Relaxed structures: ZrNbN

Films of ZrNbN were cut with (100), (110) or (101) faces. Each has the bulk's composition, and bare surfaces. Indices refer to the conventional cell of the ordered crystal (P4/nmm). The in-plane lattice was held at the bulk's, and all atoms relaxed.

The (100) surface of ZrNbN (P4/nmm), 9.9 Å film, relaxed in r2SCAN:
18
Lattice="3.3261 0 0 0 7.8425 0 0 0 21.229" pbc="T T F"
Nb 0 3.104 6.394
N 0 1.116 6.69
Zr 0 6.823 6.669
Nb 1.663 4.511 7.988
N 1.663 6.762 8.125
Zr 1.663 1.178 8.202
Nb 0 3.26 9.749
Zr 0 6.675 9.745
N 0 1.091 9.818
N 1.663 6.752 11.411
Zr 1.663 1.167 11.484
Nb 1.663 4.583 11.48
Zr 0 6.664 13.027
N 0 1.081 13.104
Nb 0 3.331 13.241
N 1.663 6.727 14.539
Zr 1.663 1.019 14.56
Nb 1.663 4.738 14.835

The (100) surface of ZrNbN (P4/nmm), 9.9 Å film, relaxed in PBEsol:
18
Lattice="3.2917 0 0 0 7.821 0 0 0 21.229" pbc="T T F"
Nb 0 3.088 6.446
N 0 1.11 6.71
Zr 0 6.801 6.706
Nb 1.646 4.506 8.03
N 1.646 6.731 8.147
Zr 1.646 1.156 8.226
N 0 1.093 9.825
Nb 0 3.241 9.754
Zr 0 6.672 9.758
N 1.646 6.728 11.404
Zr 1.646 1.149 11.471
Nb 1.646 4.58 11.475
Zr 0 6.665 13.003
N 0 1.09 13.082
Nb 0 3.315 13.199
Zr 1.646 1.02 14.523
N 1.646 6.711 14.519
Nb 1.646 4.733 14.783

The (100) surface of ZrNbN (P4/nmm), 9.9 Å film, relaxed in r2SCAN+rVV10:
18
Lattice="3.3167 0 0 0 7.8293 0 0 0 21.229" pbc="T T F"
Nb 0 3.099 6.396
N 0 1.114 6.694
Zr 0 6.809 6.67
Nb 1.658 4.505 7.994
N 1.658 6.75 8.13
Zr 1.658 1.177 8.208
Zr 0 6.661 9.748
N 0 1.087 9.819
Nb 0 3.255 9.75
N 1.658 6.742 11.41
Zr 1.658 1.168 11.481
Nb 1.658 4.574 11.479
Zr 0 6.652 13.021
N 0 1.079 13.099
Nb 0 3.324 13.235
N 1.658 6.715 14.535
Zr 1.658 1.02 14.559
Nb 1.658 4.73 14.833

The (110) surface of ZrNbN (P4/nmm), 9.3 Å film, relaxed in r2SCAN:
24
Lattice="7.8425 0 0 0 4.7038 0 0 0 19.9826" pbc="T T F"
Nb 4.615 1.176 6.395
Nb 3.228 3.528 6.395
N 6.733 1.176 6.523
N 1.109 3.528 6.523
Zr 1.102 1.176 6.64
Zr 6.741 3.528 6.64
N 1.063 1.176 8.788
Nb 3.291 1.176 8.787
Nb 4.551 3.528 8.787
N 6.779 3.528 8.788
Zr 6.63 1.176 8.889
Zr 1.213 3.528 8.889
Zr 1.213 1.176 11.093
Zr 6.63 3.528 11.093
Nb 4.551 1.176 11.196
N 6.779 1.176 11.194
N 1.063 3.528 11.194
Nb 3.291 3.528 11.196
Zr 6.741 1.176 13.342
Zr 1.102 3.528 13.342
N 1.109 1.176 13.46
N 6.733 3.528 13.46
Nb 3.228 1.176 13.588
Nb 4.615 3.528 13.588

The (110) surface of ZrNbN (P4/nmm), 9.3 Å film, relaxed in PBEsol:
24
Lattice="7.821 0 0 0 4.6551 0 0 0 19.9826" pbc="T T F"
Nb 4.607 1.164 6.435
Nb 3.214 3.491 6.435
N 6.708 1.164 6.537
N 1.113 3.491 6.537
Zr 1.09 1.164 6.669
Zr 6.731 3.491 6.669
N 1.065 1.164 8.807
Nb 3.271 1.164 8.796
Nb 4.55 3.491 8.796
N 6.756 3.491 8.807
Zr 6.628 1.164 8.898
Zr 1.193 3.491 8.898
Zr 1.193 1.164 11.084
Zr 6.628 3.491 11.084
Nb 4.55 1.164 11.187
N 6.756 1.164 11.176
N 1.065 3.491 11.176
Nb 3.271 3.491 11.187
Zr 6.731 1.164 13.313
Zr 1.09 3.491 13.313
N 1.113 1.164 13.446
N 6.708 3.491 13.446
Nb 3.214 1.164 13.547
Nb 4.607 3.491 13.547

The (110) surface of ZrNbN (P4/nmm), 9.3 Å film, relaxed in r2SCAN+rVV10:
24
Lattice="7.8293 0 0 0 4.6906 0 0 0 19.9826" pbc="T T F"
Nb 4.605 1.173 6.399
Nb 3.224 3.518 6.399
N 6.723 1.173 6.527
N 1.107 3.518 6.527
Zr 1.102 1.173 6.644
Zr 6.727 3.518 6.644
N 1.06 1.173 8.791
Nb 3.284 1.173 8.789
Nb 4.545 3.518 8.789
N 6.769 3.518 8.791
Zr 6.617 1.173 8.891
Zr 1.212 3.518 8.891
Zr 1.212 1.173 11.091
Zr 6.617 3.518 11.091
Nb 4.545 1.173 11.193
N 6.769 1.173 11.191
N 1.06 3.518 11.191
Nb 3.284 3.518 11.193
Zr 6.727 1.173 13.339
Zr 1.102 3.518 13.339
N 1.107 1.173 13.455
N 6.723 3.518 13.455
Nb 3.224 1.173 13.583
Nb 4.605 3.518 13.583

The (101) surface of ZrNbN (P4/nmm), 9.1 Å film, relaxed in r2SCAN:
18
Lattice="8.5186 0 0 0 3.3261 0 0 0 21.4446" pbc="T T F"
Zr 6.326 1.663 6.728
Nb 3.787 0 7.027
N 8.221 1.663 7.578
Nb 1.775 1.663 7.975
N 5.676 0 8.071
Zr 7.733 0 8.989
Zr 4.902 1.663 9.487
Nb 2.294 0 10.099
N 6.996 1.663 10.452
N 4.273 0 10.992
Nb 0.457 1.663 11.346
Zr 6.367 0 11.958
Zr 3.536 1.663 12.456
N 5.593 1.663 13.373
Nb 0.975 0 13.47
N 3.048 0 13.867
Nb 7.482 1.663 14.418
Zr 4.944 0 14.716

The (101) surface of ZrNbN (P4/nmm), 9.1 Å film, relaxed in PBEsol:
18
Lattice="8.4854 0 0 0 3.2917 0 0 0 21.4446" pbc="T T F"
Zr 6.294 1.646 6.76
Nb 3.755 0 7.079
N 8.191 1.646 7.585
Nb 1.737 1.646 8.013
N 5.636 0 8.07
Zr 7.674 0 8.994
Zr 4.897 1.646 9.507
Nb 2.291 0 10.123
N 6.968 1.646 10.451
N 4.257 0 10.994
Nb 0.448 1.646 11.321
Zr 6.328 0 11.938
Zr 3.551 1.646 12.45
Nb 1.003 0 13.432
N 5.589 1.646 13.375
N 3.034 0 13.86
Nb 7.471 1.646 14.366
Zr 4.931 0 14.685

The (101) surface of ZrNbN (P4/nmm), 9.1 Å film, relaxed in r2SCAN+rVV10:
18
Lattice="8.5028 0 0 0 3.3167 0 0 0 21.4446" pbc="T T F"
Zr 6.317 1.658 6.728
Nb 3.779 0 7.028
N 8.207 1.658 7.581
Nb 1.77 1.658 7.977
N 5.667 0 8.074
Zr 7.718 0 8.995
Zr 4.891 1.658 9.487
Nb 2.288 0 10.101
N 6.98 1.658 10.452
N 4.268 0 10.993
Nb 0.458 1.658 11.344
Zr 6.357 0 11.958
Zr 3.53 1.658 12.45
N 5.581 1.658 13.371
Nb 0.976 0 13.467
N 3.041 0 13.864
Nb 7.47 1.658 14.417
Zr 4.931 0 14.716
